Relaxed surfaces of MgO6Ti8 (P2/m)

Miller indices refer to the conventional cell with roughly a = 5.1 Å, b = 3.0 Å, c = 12.1 Å, beta = 98.6°. A slab's termination, or an adsorbate's site, needn't be the most stable one. Unless it was free, the lattice is the bulk crystal's, which may come from another functional.

A (001) slab (2 Mg, 12 O and 16 Ti atoms), relaxed in r2SCAN:
30
Lattice="2.9552 0 0 0 10.2084 0 0 0 26.7695" pbc="T T F"
Mg 0 10.177 7.457
O 1.478 9.373 8.644
O 0 1.495 8.786
O 1.478 4.142 8.812
O 0 6.75 8.831
Ti 0 3.256 9.652
Ti 1.478 5.873 9.653
Ti 0 8.397 9.858
Ti 1.478 0.747 9.963
Ti 1.478 2.457 12.084
Ti 0 5.053 12.078
Ti 1.478 7.597 12.102
Ti 0 10.099 12.166
O 1.478 4.185 13.329
O 0 1.621 13.385
O 0 6.726 13.385
O 1.478 9.266 13.44
Ti 0 3.352 14.603
Ti 1.478 0.786 14.685
Ti 1.478 5.854 14.667
Ti 0 8.398 14.692
Ti 1.478 2.496 16.807
Ti 0 5.054 16.912
Ti 1.478 7.578 17.116
Ti 0 10.195 17.117
O 0 6.701 17.938
O 0 1.748 17.984
O 1.478 9.309 17.958
O 1.478 4.078 18.125
Mg 0 3.275 19.313

A (001) slab (1 Mg, 6 O and 8 Ti atoms), relaxed in r2SCAN with the first 6 atoms held:
15
Lattice="2.9552 0 0 0 5.1042 0 0 0 25.5025" pbc="T T F"
Ti 1.478 2.48 12.062
Ti 0 5.019 12.107
O 0 1.621 13.385
O 1.478 4.173 13.385
Ti 1.478 0.762 14.708
Ti 0 3.328 14.663
Mg 0 0.025 7.401
O 1.478 4.275 8.564
O 0 1.547 8.741
Ti 0 3.29 9.766
Ti 1.478 0.794 9.888
Ti 1.478 2.474 17.056
Ti 0 5.028 17.099
O 0 1.635 17.924
O 1.478 4.171 17.94

A (11-3) slab (5 Mg, 30 O and 40 Ti atoms), relaxed in r2SCAN:
75
Lattice="5.8979 0 0 -0.1551 13.8237 0 0 0 24.1552" pbc="T T F"
O 1.272 1.694 7.384
O 2.857 6.876 7.43
Ti 4.33 5.429 7.542
O 5.806 6.875 7.522
Ti -0.073 10.767 7.515
Ti 2.866 10.996 7.473
O 1.292 12.186 7.529
O 4.448 12.151 7.499
Mg 0.075 0.034 7.629
Ti 1.376 5.417 7.64
O 4.441 1.557 7.803
Ti 1.388 8.329 7.804
Ti 4.326 8.337 7.802
Ti 5.82 2.99 7.872
Ti 2.817 2.615 7.976
Ti 2.843 6.655 9.709
Ti 4.335 12.07 9.667
Ti 1.423 12.194 9.658
O 5.743 13.552 9.684
O 5.746 2.874 9.77
Ti 5.814 6.615 9.76
Mg 4.479 1.241 9.907
O 2.943 2.731 9.935
O 1.374 8.183 9.858
O 4.338 8.18 9.858
Ti 2.854 9.754 9.945
O 2.946 13.468 9.871
Ti 4.328 4.324 10.036
Ti -0.08 9.731 9.975
Ti 1.357 4.203 10.098
Ti 2.858 13.287 11.891
Ti -0.048 13.414 11.859
O 4.41 0.98 11.96
O 4.251 4.103 12.013
Ti 4.335 7.835 11.972
Ti 1.373 7.852 11.966
O 1.622 0.885 12.142
Mg 2.937 2.494 12.078
O -0.09 9.406 12.078
O 2.859 9.406 12.078
O 1.463 4.008 12.196
Ti 1.383 10.976 12.183
Ti 4.345 10.959 12.189
Ti 5.766 5.397 12.296
Ti 2.86 5.524 12.264
Ti 1.545 0.663 14.119
Ti 4.517 0.784 14.057
O 2.93 2.257 14.22
Mg 1.394 3.747 14.249
Ti -0.1 9.08 14.18
Ti 2.864 9.057 14.21
O 2.772 5.343 14.284
O 1.38 10.631 14.297
O 4.344 10.629 14.297
O 0.128 2.113 14.385
Ti -0.096 12.196 14.395
Ti 2.875 12.157 14.446
O -0.025 5.259 14.471
Ti 4.295 6.617 14.497
Ti 1.383 6.742 14.488
Ti 3.056 2.373 16.179
Ti 0.053 1.997 16.283
O 1.432 3.431 16.352
Ti 1.392 10.474 16.353
Ti 4.33 10.482 16.351
Mg 5.798 4.954 16.527
Ti 4.342 13.394 16.515
O 4.426 6.626 16.626
Ti 5.791 8.044 16.641
O -0.088 11.936 16.633
Ti 1.388 13.383 16.613
O 1.27 6.66 16.656
Ti 2.852 7.815 16.682
O 2.861 11.935 16.725
O 4.601 3.293 16.771

A (102) slab (6 Mg, 36 O and 48 Ti atoms), relaxed in r2SCAN:
90
Lattice="5.9104 0 0 0 17.069 0 0 0 25.5275" pbc="T T F"
O 0 2.605 7.361
O 0 9.81 7.702
O 2.955 9.809 7.7
Ti 1.462 1.461 7.75
Ti 4.448 1.461 7.75
Ti 1.478 8.68 7.957
Ti 4.433 8.68 7.957
O 1.477 14.922 8.837
O 4.433 14.922 8.837
Ti 2.955 16.308 8.918
Ti 0 16.357 8.931
O 1.49 4.917 9.032
O 4.42 4.917 9.032
Ti 0 6.352 8.969
Ti 2.955 6.36 8.977
Ti 0 3.438 9.24
Mg 2.955 13.547 9.312
Mg 0 13.556 9.301
Ti 2.955 3.451 9.378
O 1.478 12.042 9.456
O 4.432 12.042 9.456
Ti 0 10.529 9.627
Ti 2.955 10.527 9.627
Ti 1.494 1.29 10.379
Ti 4.417 1.29 10.379
Ti 1.476 8.309 10.636
Ti 4.434 8.309 10.636
O 0 16.975 10.698
O 2.955 16.961 10.694
O 0 6.745 10.957
O 2.955 6.752 10.957
Ti 1.468 5.173 11.226
Ti 4.442 5.173 11.226
O 0 13.559 11.309
O 2.955 13.558 11.321
Ti 1.478 12.232 11.566
Ti 4.433 12.232 11.566
Ti 0 2.995 12.267
Ti 2.955 2.98 12.289
O 1.476 1.49 12.418
O 4.435 1.49 12.418
Ti 0 10.045 12.471
Ti 2.955 10.043 12.468
Mg 0 0.012 12.769
O 1.478 8.535 12.764
O 4.433 8.535 12.764
Mg 2.955 17.057 12.758
Ti 0 7.026 13.059
Ti 2.955 7.024 13.056
O 1.479 15.579 13.11
O 4.431 15.579 13.11
Ti 0 14.089 13.238
Ti 2.955 14.074 13.26
Ti 1.478 4.837 13.962
Ti 4.433 4.837 13.962
O 0 3.511 14.206
O 2.955 3.51 14.218
Ti 1.487 11.896 14.301
Ti 4.424 11.896 14.301
O 0 10.317 14.57
O 2.955 10.324 14.57
O 0 0.108 14.833
O 2.955 0.094 14.829
Ti 1.479 8.76 14.892
Ti 4.432 8.76 14.892
Ti 1.461 15.779 15.148
Ti 4.449 15.779 15.148
Ti 0 6.542 15.9
Ti 2.955 6.54 15.9
O 1.477 5.027 16.072
O 4.433 5.027 16.072
Ti 0 13.618 16.149
Mg 0 3.522 16.216
Mg 2.955 3.513 16.226
Ti 2.955 13.631 16.288
Ti 0 10.709 16.55
O 1.465 12.152 16.495
O 4.445 12.152 16.495
Ti 2.955 0.712 16.597
Ti 0 0.761 16.609
Ti 2.955 10.717 16.559
O 1.478 2.147 16.691
O 4.432 2.147 16.691
Ti 1.477 8.389 17.57
Ti 4.433 8.389 17.57
O 0 7.26 17.828
O 2.955 7.259 17.826
Ti 1.493 15.608 17.777
Ti 4.417 15.608 17.777
O 2.955 14.464 18.166

A (101) slab (3 Mg, 18 O and 24 Ti atoms), relaxed in r2SCAN with the first 15 atoms held:
45
Lattice="2.9552 0 0 0 13.9353 0 0 0 26.3928" pbc="T T F"
Ti 1.478 9.579 11.771
Ti 0 4.163 11.94
O 0 10.9 11.861
O 1.478 5.692 12.034
Ti 0 7.221 12.127
O 0 0.484 12.207
Ti 1.478 1.805 12.297
Ti 0 10.94 13.866
Mg 0 0 14.244
Ti 1.478 5.392 14.162
O 0 6.968 14.244
O 1.478 12.423 14.158
O 1.478 1.513 14.33
Ti 1.478 8.543 14.327
Ti 0 2.996 14.622
Ti 1.478 7.006 7.403
O 0 8.15 7.433
O 1.478 3.082 7.504
Ti 0 1.657 7.64
Ti 0 4.492 7.801
O 0 11.961 7.764
Ti 1.478 13.069 7.918
Ti 0 8.39 9.474
O 1.478 9.871 9.718
Ti 1.478 2.865 9.753
O 0 4.425 9.839
Mg 0 11.378 9.838
Ti 1.478 6.005 9.914
O 1.478 12.894 9.879
Ti 0 0.488 10.194
Ti 1.478 12.078 16.18
O 0 13.487 16.302
Ti 0 6.691 16.354
O 1.478 8.229 16.461
Ti 0 9.764 16.547
O 0 3.015 16.638
Ti 1.478 4.352 16.692
Ti 0 13.597 18.187
Ti 1.478 8.046 18.523
Mg 0 2.493 18.565
O 1.478 1.021 18.658
Ti 1.478 11.057 18.665
O 1.478 4.067 18.84
O 0 9.573 18.791
Ti 0 5.598 18.868
